Relaxed point defects in LuInO3 (P63cm)

Each is one defect in a periodic cell, named by the atoms that it adds and removes. Nearby atoms may have rearranged, and its site needn't be the most stable one. Unless it was free, the lattice is the bulk crystal's, which may come from another functional.

One O vacancy (In18Lu18O53, charge +2), loosely relaxed in r2SCAN:
89
Lattice="9.3028 5.3709 0 0 10.7419 0 0 0 12.1894" pbc="T T T"
Lu 3.129 5.368 0.065
Lu 6.257 10.741 0.106
Lu 3.218 1.928 0.383
Lu 3.216 8.814 0.383
Lu 0.02 3.579 0.526
Lu 0.02 7.16 0.525
Lu 6.24 7.158 0.539
Lu 6.236 14.323 0.538
O 2.207 3.744 1.24
O 2.208 6.996 1.237
O 5.283 9.089 1.239
O 5.284 12.391 1.239
O 5.014 5.37 1.252
O 8.383 6.962 1.27
O 8.107 10.74 1.258
O 8.382 14.519 1.27
O 3.009 9.095 2.762
O 3.007 12.382 2.759
O 0.011 3.573 2.934
O 0.011 7.165 2.934
O 6.201 7.176 2.973
O 6.201 14.305 2.973
In 2.073 3.55 3.336
In 2.072 7.187 3.335
In 5.143 8.966 3.338
In 5.143 12.515 3.336
In 5.166 5.37 3.355
In 8.275 7.163 3.372
In 8.282 10.74 3.369
In 8.275 14.318 3.372
In 2.115 10.738 3.604
O 3.08 5.369 3.775
O 0.067 10.741 3.769
O 6.197 10.741 3.779
O 1.978 3.348 5.401
O 5.348 5.37 5.423
O 8.18 7.321 5.438
O 1.977 7.393 5.4
O 5.001 8.798 5.405
O 8.466 10.741 5.436
O 5 12.686 5.403
O 8.18 14.163 5.438
O 2.27 10.741 5.595
Lu 3.092 5.371 6.133
Lu 9.284 5.37 6.227
Lu 6.192 10.741 6.168
Lu 6.191 3.575 6.571
Lu 6.192 7.166 6.571
Lu 9.299 8.948 6.612
Lu 9.3 12.534 6.612
Lu 3.098 1.798 6.683
Lu 3.098 8.942 6.684
O 4.033 3.75 7.336
O 1.221 5.37 7.345
O 7.378 5.371 7.315
O 4.032 6.99 7.338
O 7.14 9.114 7.349
O 7.139 12.369 7.35
O 0.934 1.644 7.395
O 0.934 9.096 7.393
O 4.337 10.742 7.415
O 6.2 7.17 9.045
O 6.2 14.314 9.044
O 3.1 1.807 9.148
O 0.004 3.574 9.113
O 0.004 7.166 9.111
O 3.1 8.934 9.148
In 4.145 3.611 9.422
In 7.203 5.371 9.399
In 4.145 7.132 9.424
In 1.026 1.785 9.501
In 1.036 5.37 9.459
In 1.025 8.956 9.499
In 7.225 8.959 9.46
In 4.119 10.741 9.512
In 7.226 12.525 9.461
O 3.103 5.372 9.911
O 9.257 5.371 9.86
O 6.175 10.743 9.975
O 4.292 3.438 11.512
O 7.036 5.37 11.503
O 4.291 7.301 11.515
O 7.374 8.758 11.545
O 7.373 12.725 11.545
O 1.168 1.814 11.634
O 0.858 5.37 11.55
O 1.166 8.923 11.632
O 3.823 10.741 11.624
Lu 9.122 5.37 12.153

One O vacancy (In18Lu18O53, charge +1, atomic moments summing to 0.6 μB), loosely relaxed in r2SCAN:
89
Lattice="9.3028 5.3709 0 0 10.7419 0 0 0 12.1894" pbc="T T T"
Lu 9.165 5.37 0.013
Lu 3.115 5.37 0.064
Lu 6.251 10.74 0.094
Lu 3.203 1.904 0.448
Lu 3.204 8.834 0.447
Lu 0.018 3.577 0.526
Lu 0.019 7.163 0.525
Lu 6.23 7.161 0.534
Lu 6.231 14.321 0.533
O 2.186 3.763 1.238
O 2.184 6.976 1.238
O 5.308 9.099 1.24
O 5.308 12.382 1.239
O 5.004 5.37 1.25
O 8.366 6.981 1.27
O 8.104 10.74 1.258
O 8.368 14.5 1.27
O 3.081 9.001 2.821
O 3.081 12.479 2.821
O 0.011 3.58 2.94
O 0.01 7.16 2.941
O 6.2 7.17 2.971
O 6.2 14.311 2.971
In 2.079 3.56 3.348
In 2.077 7.179 3.348
In 5.165 5.37 3.36
In 8.267 7.172 3.38
In 5.158 8.964 3.353
In 2.017 10.74 3.363
In 8.283 10.741 3.374
In 5.157 12.518 3.353
In 8.266 14.31 3.38
O 3.087 5.37 3.792
O 9.259 5.37 3.832
O 6.212 10.741 3.789
O 1.965 3.379 5.42
O 5.357 5.369 5.432
O 1.964 7.36 5.42
O 5.04 8.79 5.424
O 2.273 10.741 5.43
O 8.472 10.741 5.445
O 5.04 12.692 5.426
O 8.164 7.354 5.453
O 8.165 14.128 5.455
Lu 3.094 5.37 6.149
Lu 9.298 5.37 6.187
Lu 6.191 10.741 6.167
Lu -0.001 7.163 6.617
Lu 6.192 7.168 6.585
Lu 9.302 8.948 6.616
Lu 3.089 8.961 6.613
Lu 3.09 12.521 6.614
Lu 6.192 14.314 6.586
O 4.028 3.736 7.338
O 7.402 5.371 7.325
O 4.028 7.004 7.338
O 0.941 1.624 7.378
O 1.221 5.371 7.357
O 0.942 9.116 7.378
O 7.138 9.124 7.365
O 4.315 10.741 7.389
O 7.137 12.358 7.366
O 3.099 1.797 9.112
O 0.009 3.568 9.103
O 0.01 7.174 9.102
O 6.199 7.165 9.052
O 3.099 8.944 9.112
O 6.2 14.318 9.053
In 4.138 3.593 9.43
In 7.216 5.371 9.418
In 4.137 7.147 9.429
In 1.035 1.781 9.495
In 1.035 5.37 9.463
In 1.034 8.961 9.495
In 7.232 8.956 9.467
In 4.118 10.741 9.501
In 7.233 12.528 9.468
O 3.109 5.371 9.909
O 9.272 5.371 9.885
O 6.174 10.742 9.961
O 4.272 3.416 11.521
O 0.842 5.37 11.541
O 7.047 5.371 11.517
O 4.272 7.322 11.52
O 7.375 8.757 11.54
O 7.373 12.724 11.54
O 1.174 1.839 11.625
O 1.174 8.901 11.624
O 3.827 10.741 11.616

One Lu vacancy (In18Lu17O54, charge -3), loosely relaxed in r2SCAN:
89
Lattice="9.3028 5.3709 0 0 10.7419 0 0 0 12.1894" pbc="T T T"
Lu 0.026 0.046 0.064
Lu 3.049 5.372 0.064
Lu 6.226 10.701 0.064
Lu 3.064 1.823 0.525
Lu 6.201 3.583 0.498
Lu 6.247 7.181 0.525
Lu 3.101 8.953 0.523
Lu 9.294 12.487 0.525
O 5.014 5.397 1.245
O 5.225 12.389 1.246
O 8.366 14.449 1.246
O 2.468 3.761 1.345
O 8.229 6.734 1.341
O 2.179 7.018 1.305
O 5.236 9.123 1.306
O 1.886 10.718 1.306
O 7.908 11.002 1.347
O 6.202 3.582 2.987
O 3.102 8.952 3.024
O 0.038 7.177 3.06
O 6.17 7.187 3.058
O 3.094 12.492 3.06
O 0 3.583 3.329
In 2.056 3.585 3.33
In 5.152 5.376 3.333
In 8.277 7.172 3.329
In 8.271 10.733 3.331
In 5.172 12.518 3.332
In 8.281 14.334 3.333
In 2.083 7.16 3.388
In 5.163 8.968 3.39
In 2.056 10.729 3.389
O 3.104 5.384 3.855
O 0.006 10.735 3.854
O 6.189 10.742 3.856
O 2.013 3.404 5.444
O 5.371 5.372 5.427
O 8.138 7.301 5.443
O 8.451 10.789 5.444
O 5.069 12.712 5.426
O 8.165 14.151 5.427
O 1.978 7.352 5.468
O 5.052 8.782 5.469
O 2.274 10.728 5.468
Lu 3.104 5.363 6.168
Lu 9.291 5.376 6.168
Lu 6.209 10.753 6.168
Lu 0 3.584 6.516
Lu 3.106 1.793 6.587
Lu 6.201 3.583 6.576
Lu 6.198 7.16 6.587
Lu 3.101 8.954 6.634
Lu 9.301 12.539 6.588
O 0.927 1.644 7.331
O 4.055 3.744 7.326
O 1.217 5.355 7.332
O 7.412 5.364 7.326
O 7.16 9.12 7.33
O 7.137 12.386 7.328
O 4.028 6.993 7.357
O 0.94 9.133 7.357
O 4.337 10.737 7.356
O -0.001 3.583 9.043
O 6.203 3.585 8.991
O 0.003 7.175 8.978
O 6.191 7.161 8.976
O 3.101 8.955 9.049
O 3.11 12.529 8.976
In 1.029 1.787 9.441
In 4.148 3.558 9.432
In 1.042 5.372 9.442
In 7.206 5.378 9.432
In 7.231 8.964 9.44
In 7.253 12.56 9.434
In 4.145 7.162 9.474
In 1.026 8.948 9.473
In 4.131 10.757 9.473
O 3.142 5.342 9.825
O 9.253 5.355 9.824
O 6.208 10.799 9.823
O 1.329 1.685 11.434
O 0.973 5.67 11.44
O 6.995 8.755 11.435
O 4.27 3.38 11.481
O 6.992 5.359 11.482
O 4.18 7.323 11.537
O 1.148 8.831 11.536
O 3.971 10.704 11.535
O 7.342 12.753 11.482

One Lu vacancy (In18Lu17O54, charge -2, atomic moments summing to 0.9 μB), relaxed in r2SCAN:
89
Lattice="9.3028 5.3709 0 0 10.7419 0 0 0 12.1894" pbc="T T T"
Lu 0.029 0.028 0.056
Lu 3.064 5.383 0.06
Lu 6.209 10.707 0.059
Lu 3.08 1.801 0.525
Lu 6.2 3.583 0.498
Lu 6.223 7.173 0.521
Lu 3.1 8.955 0.524
Lu 9.3 12.517 0.522
O 2.434 3.759 1.326
O 5.001 5.387 1.25
O 8.246 6.766 1.319
O 2.179 7.019 1.297
O 5.239 9.121 1.297
O 1.882 10.716 1.299
O 7.925 10.982 1.329
O 5.24 12.38 1.251
O 8.363 14.473 1.253
O 6.201 3.581 2.976
O 0.028 7.176 3.027
O 6.182 7.178 3.023
O 3.103 8.952 3.012
O 3.094 12.502 3.028
O -0.001 3.582 3.305
In 2.057 3.581 3.341
In 5.156 5.373 3.342
In 8.276 7.173 3.339
In 8.273 10.735 3.341
In 5.17 12.522 3.342
In 8.275 14.335 3.344
In 2.079 7.161 3.385
In 5.166 8.961 3.385
In 2.058 10.731 3.385
O 3.101 5.378 3.842
O 0.002 10.742 3.841
O 6.194 10.741 3.843
O 2.011 3.4 5.446
O 5.37 5.373 5.43
O 8.138 7.303 5.445
O 8.453 10.789 5.446
O 5.068 12.71 5.431
O 8.166 14.152 5.432
O 1.974 7.347 5.462
O 5.056 8.779 5.463
O 2.272 10.733 5.463
Lu 3.104 5.361 6.167
Lu 9.29 5.377 6.167
Lu 6.21 10.752 6.168
Lu -0.001 3.583 6.518
Lu 6.201 3.583 6.582
Lu 6.198 7.16 6.592
Lu 3.101 8.954 6.627
Lu 3.106 12.533 6.591
Lu 9.302 12.541 6.592
O 0.927 1.647 7.33
O 4.054 3.743 7.332
O 1.213 5.354 7.329
O 7.412 5.365 7.333
O 7.163 9.12 7.33
O 7.138 12.385 7.334
O 4.028 6.993 7.356
O 0.941 9.132 7.353
O 4.335 10.736 7.354
O 6.201 3.584 9.006
O 0.005 7.173 8.992
O 6.193 7.165 8.994
O 3.108 12.528 8.992
O 0.001 3.584 9.06
O 3.102 8.955 9.051
In 1.029 1.787 9.435
In 4.145 3.562 9.439
In 1.041 5.373 9.436
In 7.207 5.377 9.438
In 7.234 8.962 9.436
In 7.251 12.557 9.439
In 4.14 7.163 9.469
In 1.029 8.952 9.465
In 4.135 10.751 9.467
O 3.13 5.347 9.845
O 9.259 5.362 9.845
O 6.213 10.785 9.847
O 1.326 1.693 11.448
O 4.262 3.38 11.494
O 6.993 5.365 11.494
O 0.964 5.664 11.455
O 4.194 7.327 11.536
O 7.016 8.75 11.451
O 1.145 8.825 11.533
O 3.965 10.711 11.534
O 7.344 12.752 11.493

One In vacancy (In17Lu18O54, charge -3), loosely relaxed in r2SCAN:
89
Lattice="9.3028 5.3709 0 0 10.7419 0 0 0 12.1894" pbc="T T T"
Lu 3.088 5.372 0.07
Lu 0.036 10.743 0.099
Lu 6.201 10.744 0.062
Lu 0 3.582 0.522
Lu 6.192 3.574 0.513
Lu 0 7.162 0.521
Lu 6.193 7.171 0.513
Lu 3.069 9.002 0.615
Lu 3.069 12.483 0.618
O 1.893 10.741 1.035
O 2.124 3.783 1.232
O 2.122 6.96 1.231
O 8.344 7.007 1.229
O 5.317 9.122 1.237
O 5.315 12.366 1.236
O 8.344 14.479 1.229
O 4.97 5.372 1.253
O 8.087 10.743 1.253
O 3.146 1.875 2.884
O 3.15 8.864 2.882
O 6.204 7.164 2.972
O 9.297 8.953 2.97
O 9.296 12.532 2.97
O 6.205 14.321 2.973
In 2.076 3.531 3.362
In 5.164 5.371 3.358
In 8.301 7.128 3.358
In 2.075 7.21 3.361
In 5.121 8.967 3.358
In 8.265 10.742 3.359
In 5.118 12.52 3.356
In 8.301 14.358 3.358
O 3.092 5.372 3.804
O 6.203 10.745 3.808
O 9.183 5.372 3.871
O 5.376 5.373 5.439
O 8.154 7.403 5.449
O 8.472 10.744 5.438
O 8.155 14.083 5.45
O 1.968 3.425 5.46
O 1.969 7.319 5.459
O 5.077 8.779 5.455
O 5.077 12.708 5.454
O 2.251 10.741 5.675
Lu 0.096 10.744 6.081
Lu 3.103 5.372 6.162
Lu 6.205 10.744 6.156
Lu 0.001 3.581 6.598
Lu 0.002 7.162 6.599
Lu 6.219 7.165 6.596
Lu 3.081 9.001 6.573
Lu 3.08 12.484 6.57
Lu 6.218 14.323 6.596
O 7.439 5.372 7.345
O 0.898 1.673 7.376
O 4.057 3.766 7.367
O 1.23 5.372 7.359
O 4.057 6.976 7.369
O 0.899 9.071 7.374
O 7.145 9.129 7.359
O 4.397 10.743 7.393
O 7.145 12.359 7.36
O 6.211 7.169 9.049
O 3.095 8.964 9.047
O 3.096 12.523 9.046
O 6.212 14.318 9.049
O 9.295 8.972 9.055
O 9.295 12.516 9.055
In 7.248 5.373 9.441
In 1.029 1.804 9.46
In 4.137 3.576 9.457
In 1.036 5.373 9.455
In 4.136 7.169 9.459
In 1.029 8.941 9.459
In 7.237 8.956 9.453
In 4.145 10.743 9.469
In 7.238 12.533 9.453
O 3.095 5.372 9.906
O 0.012 10.743 9.922
O 6.226 10.745 9.899
O 1.118 2.039 11.509
O 4.239 3.4 11.524
O 0.796 5.372 11.514
O 6.974 5.373 11.499
O 4.239 7.343 11.526
O 1.118 8.705 11.508
O 7.342 8.768 11.517
O 4.002 10.744 11.528
O 7.342 12.719 11.517

One In vacancy (In17Lu18O54, charge -2, atomic moments summing to 0.9 μB), loosely relaxed in r2SCAN:
89
Lattice="9.3028 5.3709 0 0 10.7419 0 0 0 12.1894" pbc="T T T"
Lu 3.093 5.372 0.065
Lu 9.246 5.372 0.053
Lu 6.217 10.744 0.068
Lu 0.004 3.582 0.514
Lu 0.004 7.163 0.514
Lu 6.206 7.172 0.526
Lu 6.206 14.316 0.526
Lu 3.133 1.828 0.588
Lu 3.133 8.916 0.586
O 1.91 10.742 1.11
O 2.124 3.786 1.221
O 4.982 5.372 1.247
O 2.123 6.957 1.222
O 8.358 7 1.234
O 5.327 9.124 1.232
O 8.091 10.742 1.249
O 5.326 12.364 1.233
O 8.358 14.486 1.233
O 3.149 1.878 2.825
O 3.15 8.86 2.822
O 6.201 7.176 2.965
O 9.299 8.949 2.952
O 9.299 12.535 2.953
O 6.202 14.31 2.966
In 2.072 3.526 3.364
In 5.166 5.372 3.357
In 8.295 7.134 3.367
In 2.072 7.214 3.364
In 5.114 8.973 3.363
In 8.272 10.742 3.363
In 5.114 12.513 3.364
In 8.296 14.351 3.367
O 3.084 5.371 3.791
O 6.203 10.743 3.797
O 9.165 5.372 3.869
O 5.374 5.372 5.433
O 5.068 8.783 5.449
O 8.476 10.743 5.438
O 5.067 12.704 5.449
O 1.96 3.415 5.451
O 1.96 7.329 5.45
O 8.156 7.415 5.452
O 8.157 14.073 5.453
O 2.25 10.743 5.654
Lu 0.085 10.743 6.079
Lu 3.103 5.372 6.151
Lu 6.2 10.743 6.156
Lu -0.001 7.163 6.61
Lu 6.216 7.167 6.593
Lu 3.074 9.002 6.581
Lu 9.302 8.952 6.61
Lu 3.075 12.484 6.582
Lu 6.216 14.32 6.592
O 7.432 5.373 7.331
O 0.9 1.667 7.38
O 4.051 3.764 7.36
O 1.233 5.373 7.361
O 4.05 6.98 7.359
O 0.9 9.077 7.38
O 7.139 9.135 7.368
O 4.388 10.744 7.403
O 7.139 12.352 7.368
O 3.094 1.787 9.064
O 6.206 7.167 9.055
O 3.094 8.959 9.064
O 9.297 8.963 9.078
O 9.297 12.524 9.078
O 6.206 14.321 9.056
In 4.133 3.578 9.448
In 7.24 5.373 9.422
In 4.133 7.167 9.448
In 1.029 1.796 9.465
In 1.038 5.372 9.452
In 1.029 8.95 9.466
In 7.23 8.96 9.457
In 4.125 10.743 9.484
In 7.231 12.529 9.457
O 3.102 5.373 9.909
O 9.295 5.373 9.913
O 6.197 10.745 9.927
O 1.14 1.958 11.541
O 4.253 3.407 11.529
O 0.801 5.372 11.511
O 7.02 5.373 11.51
O 4.252 7.336 11.529
O 1.141 8.786 11.54
O 7.353 8.762 11.519
O 7.353 12.724 11.519
O 3.925 10.743 11.56

One interstitial O atom (In18Lu18O55, charge -2), loosely relaxed in r2SCAN:
91
Lattice="9.3028 5.3709 0 0 10.7419 0 0 0 12.1894" pbc="T T T"
Lu 3.104 5.371 0.056
Lu 0.009 10.742 0.116
Lu 6.204 10.742 0.093
Lu 3.086 1.79 0.535
Lu 6.185 7.184 0.544
Lu 3.086 8.952 0.534
Lu 9.301 8.954 0.486
Lu 9.301 12.531 0.486
Lu 6.184 14.299 0.544
O 2.129 3.803 1.207
O 2.128 6.94 1.206
O 8.34 7.003 1.247
O 8.134 10.742 1.209
O 8.34 14.48 1.248
O 4.973 5.371 1.268
O 5.26 9.136 1.257
O 1.879 10.74 1.276
O 5.26 12.347 1.257
O 3.033 1.9 2.833
O 3.036 8.841 2.834
O 0.024 3.537 2.924
O 0.022 7.204 2.926
O 6.175 7.207 2.968
O 6.176 14.275 2.968
In 2.074 3.616 3.335
In 2.073 7.126 3.334
In 8.431 10.741 3.342
In 5.207 5.37 3.379
In 8.256 7.152 3.364
In 5.111 9.081 3.407
In 5.109 12.403 3.406
In 8.255 14.332 3.365
In 2.213 10.742 3.451
O 6.48 10.741 3.735
O 3.131 5.372 3.814
O 0.027 10.742 3.764
O 4.144 10.742 4.347
O 1.966 3.407 5.42
O 1.966 7.338 5.42
O 8.168 7.326 5.448
O 8.596 10.743 5.436
O 8.168 14.16 5.449
O 5.401 5.371 5.459
O 5.14 8.612 5.477
O 5.142 12.874 5.477
O 2.01 10.743 5.595
Lu 6.111 10.742 6.028
Lu 3.118 5.372 6.17
Lu 9.255 5.372 6.18
Lu 3.111 8.989 6.511
Lu 3.112 12.496 6.51
Lu 0 3.593 6.609
Lu 6.213 3.588 6.647
Lu 0.001 7.151 6.609
Lu 6.21 7.159 6.64
O 7.141 9.156 7.339
O 4.317 10.743 7.327
O 7.141 12.329 7.339
O 0.915 1.67 7.378
O 4.019 3.754 7.371
O 1.254 5.372 7.367
O 7.418 5.374 7.426
O 4.019 6.989 7.372
O 0.916 9.074 7.378
O 3.094 8.965 9.039
O 3.095 12.52 9.039
O 6.194 7.18 9.078
O 9.294 8.965 9.076
O 9.294 12.521 9.076
O 6.194 14.306 9.08
In 1.048 5.372 9.445
In 7.227 8.974 9.439
In 4.125 10.742 9.444
In 7.227 12.512 9.439
In 1.023 1.788 9.453
In 4.123 3.566 9.455
In 7.215 5.372 9.501
In 4.123 7.178 9.456
In 1.023 8.956 9.452
O 3.115 5.372 9.912
O 9.291 5.373 9.943
O 6.181 10.743 9.919
O 1.136 1.964 11.528
O 4.236 3.389 11.531
O 0.815 5.371 11.494
O 4.236 7.352 11.531
O 1.135 8.779 11.527
O 7.327 8.767 11.518
O 3.906 10.743 11.525
O 7.327 12.717 11.519
O 6.999 5.371 11.556

One interstitial O atom (In18Lu18O55, charge -1, atomic moments summing to 0.9 μB), relaxed in r2SCAN:
91
Lattice="9.3028 5.3709 0 0 10.7419 0 0 0 12.1894" pbc="T T T"
Lu 3.095 5.372 0.063
Lu 9.296 5.372 0.081
Lu 6.186 10.743 0.089
Lu 3.082 1.801 0.511
Lu 6.186 7.177 0.54
Lu 3.081 8.942 0.512
Lu 9.289 8.956 0.488
Lu 9.289 12.531 0.489
Lu 6.185 14.308 0.539
O 2.121 3.792 1.216
O 2.121 6.951 1.216
O 1.875 10.741 1.233
O 8.096 10.742 1.232
O 4.969 5.371 1.266
O 8.349 6.999 1.252
O 5.246 9.132 1.274
O 5.245 12.353 1.273
O 8.349 14.488 1.253
O 3.026 1.878 2.849
O 3.028 8.865 2.853
O 9.299 8.936 2.944
O 9.299 12.549 2.944
O 6.183 7.19 2.966
O 6.183 14.294 2.964
In 2.053 3.618 3.338
In 2.053 7.124 3.338
In 8.324 10.742 3.346
In 5.194 5.371 3.378
In 8.257 7.156 3.363
In 5.091 9.01 3.409
In 2.141 10.742 3.35
In 5.091 12.476 3.406
In 8.258 14.329 3.364
O 3.122 5.371 3.811
O 0.029 10.744 3.779
O 6.327 10.741 3.775
O 4.07 10.748 4.479
O 1.982 3.403 5.423
O 1.982 7.338 5.424
O 8.185 7.321 5.447
O 8.539 10.744 5.428
O 8.186 14.165 5.447
O 5.403 5.371 5.458
O 5.148 8.617 5.472
O 2.139 10.735 5.509
O 5.152 12.869 5.469
Lu 6.152 10.744 6.098
Lu 3.122 5.371 6.165
Lu 9.29 5.372 6.17
Lu 0.011 3.587 6.6
Lu 6.228 3.595 6.64
Lu 6.229 7.148 6.638
Lu 0.01 7.157 6.6
Lu 3.141 8.948 6.564
Lu 3.144 12.532 6.561
O 0.959 1.64 7.35
O 7.152 9.142 7.346
O 4.329 10.742 7.341
O 7.151 12.344 7.347
O 4.032 3.753 7.371
O 1.244 5.371 7.351
O 7.466 5.37 7.397
O 4.032 6.986 7.373
O 0.959 9.102 7.351
O 3.111 8.955 9.05
O 3.111 12.529 9.049
O 0.001 3.58 9.053
O 0.001 7.163 9.052
O 6.207 7.168 9.068
O 6.205 14.32 9.069
In 1.038 1.787 9.441
In 1.042 5.372 9.44
In 1.038 8.957 9.441
In 7.237 8.966 9.448
In 7.237 12.522 9.449
In 4.136 3.577 9.462
In 7.233 5.373 9.488
In 4.137 7.165 9.464
In 4.137 10.742 9.451
O 0.002 0.002 9.916
O 3.107 5.372 9.913
O 6.195 10.744 9.915
O 1.125 1.973 11.518
O 4.237 3.396 11.535
O 0.794 5.373 11.494
O 7.009 5.372 11.548
O 4.237 7.346 11.537
O 1.126 8.77 11.518
O 7.317 8.768 11.527
O 3.916 10.742 11.527
O 7.317 12.718 11.528

One interstitial Lu atom (In18Lu19O54, charge +3), loosely relaxed in r2SCAN:
91
Lattice="9.3028 5.3709 0 0 10.7419 0 0 0 12.1894" pbc="T T T"
Lu 3.151 5.368 0.079
Lu 9.239 5.37 0.074
Lu 9.295 8.948 0.545
Lu 9.301 12.535 0.543
Lu 6.228 3.607 0.554
Lu 6.228 7.131 0.553
O 2.219 3.624 1.177
O 2.225 7.113 1.178
O 1.98 10.76 1.218
O 4.992 5.368 1.307
O 8.376 6.996 1.306
O 5.324 9.117 1.328
O 8.111 10.741 1.278
O 5.339 12.362 1.335
O 8.378 14.485 1.306
Lu 4.067 10.746 1.753
O 0.049 3.6 2.955
O 6.248 3.648 2.986
O 0.051 7.138 2.954
O 6.246 7.094 2.983
O 3.2 9.109 3.171
O 3.208 12.379 3.179
In 2.135 3.527 3.276
In 2.135 7.215 3.277
In 5.157 5.37 3.416
In 8.289 7.21 3.402
In 1.838 10.747 3.41
In 8.273 10.741 3.379
In 8.292 14.27 3.403
In 5.289 8.799 3.516
In 5.296 12.683 3.52
O 3.08 5.37 3.734
O 6.127 10.739 3.742
O 9.171 5.37 3.859
O 1.956 3.419 5.356
O 1.956 7.324 5.357
O 2.165 10.742 5.433
O 8.404 10.743 5.445
O 5.32 5.37 5.501
O 8.159 7.344 5.479
O 5.124 8.781 5.533
O 5.127 12.7 5.536
O 8.161 14.138 5.479
Lu 3.057 5.37 6.135
Lu 9.269 5.37 6.215
Lu 6.209 10.741 6.227
Lu 3.066 1.791 6.406
Lu 3.066 8.951 6.408
Lu 9.301 8.973 6.596
Lu 9.302 12.512 6.598
Lu 6.21 3.586 6.664
Lu 6.21 7.155 6.663
O 1.035 1.647 7.342
O 1.212 5.372 7.331
O 1.037 9.096 7.347
O 3.946 3.654 7.356
O 7.429 5.371 7.391
O 3.946 7.086 7.355
O 7.145 9.115 7.372
O 4.168 10.742 7.399
O 7.147 12.367 7.374
O 6.189 3.591 9.046
O 6.191 7.152 9.047
O 9.296 8.964 9.024
O 9.299 12.522 9.028
In 0.962 1.782 9.39
In 4.126 3.618 9.405
In 4.128 7.119 9.402
In 0.969 8.96 9.397
In 1.016 5.371 9.465
In 7.206 5.37 9.498
In 7.244 8.93 9.453
In 4.147 10.742 9.461
In 7.245 12.556 9.453
O 3.074 1.783 9.731
O 3.082 8.955 9.734
O 3.071 5.37 9.896
O 9.276 5.37 9.872
O 6.198 10.743 9.857
O 0.925 1.981 11.48
O 4.347 3.539 11.5
O 4.35 7.193 11.497
O 0.938 8.767 11.489
O 7.347 8.783 11.535
O 7.35 12.701 11.534
O 0.841 5.37 11.562
O 7.06 5.369 11.579
O 4.081 10.744 11.729
Lu 2.967 1.987 12.068
Lu 2.986 8.749 12.073
Lu 6.436 10.743 12.124

One interstitial In atom (In19Lu18O54, charge +3), loosely relaxed in r2SCAN:
91
Lattice="9.3028 5.3709 0 0 10.7419 0 0 0 12.1894" pbc="T T T"
Lu 3.151 5.368 0.077
Lu 9.225 5.369 0.065
Lu 6.223 7.128 0.548
Lu 9.294 8.951 0.545
Lu 9.296 12.532 0.544
Lu 6.222 3.61 0.55
O 2.225 3.622 1.175
O 2.229 7.119 1.175
O 1.955 10.745 1.225
O 4.993 5.369 1.304
O 8.369 6.995 1.304
O 5.307 9.159 1.336
O 8.108 10.741 1.284
O 5.311 12.318 1.337
O 8.368 14.487 1.304
In 4.012 10.74 1.715
O 0.062 7.148 2.95
O 0.06 3.589 2.951
O 6.227 3.619 2.977
O 6.227 7.12 2.975
O 3.21 9.135 3.169
O 3.211 12.35 3.158
In 2.147 3.522 3.269
In 2.148 7.22 3.268
In 5.165 5.369 3.411
In 8.277 7.212 3.401
In 1.835 10.745 3.417
In 8.316 10.741 3.39
In 8.278 14.266 3.401
In 5.299 8.853 3.51
In 5.298 12.627 3.511
O 3.085 5.371 3.727
O 6.206 10.74 3.804
O 9.16 5.369 3.856
O 1.969 3.409 5.345
O 1.969 7.333 5.345
O 2.163 10.744 5.439
O 5.328 5.371 5.492
O 8.161 7.349 5.477
O 5.124 8.785 5.531
O 8.443 10.742 5.46
O 5.123 12.696 5.531
O 8.162 14.133 5.477
Lu 3.067 5.37 6.126
Lu 9.269 5.371 6.213
Lu 6.224 10.741 6.228
Lu 3.071 1.79 6.415
Lu 3.072 8.953 6.415
Lu 0.006 3.6 6.601
Lu 0.007 7.141 6.601
Lu 6.211 7.159 6.659
Lu 6.21 14.323 6.658
O 1.035 1.647 7.345
O 1.23 5.371 7.334
O 3.95 7.082 7.349
O 1.036 9.096 7.344
O 3.951 3.658 7.351
O 7.428 5.37 7.387
O 7.153 9.115 7.375
O 4.178 10.743 7.394
O 7.153 12.368 7.376
O 6.191 3.588 9.046
O 6.191 7.155 9.047
O 9.296 8.969 9.033
O 9.297 12.519 9.032
In 0.961 1.784 9.393
In 4.128 3.621 9.4
In 4.128 7.122 9.397
In 0.964 8.961 9.392
In 4.141 10.742 9.448
In 1.022 5.372 9.465
In 7.202 5.371 9.494
In 7.242 8.933 9.459
In 7.243 12.552 9.459
O 3.072 1.794 9.72
O 3.074 8.948 9.724
O 3.077 5.372 9.9
O 9.269 5.372 9.869
O 6.196 10.743 9.865
O 0.928 1.977 11.485
O 4.35 3.539 11.498
O 4.349 7.199 11.498
O 0.929 8.766 11.485
O 7.336 8.783 11.545
O 7.337 12.699 11.546
O 0.845 5.372 11.564
O 7.049 5.369 11.578
O 4.05 10.743 11.675
Lu 2.978 1.981 12.064
Lu 2.981 8.762 12.063
Lu 6.406 10.741 12.148
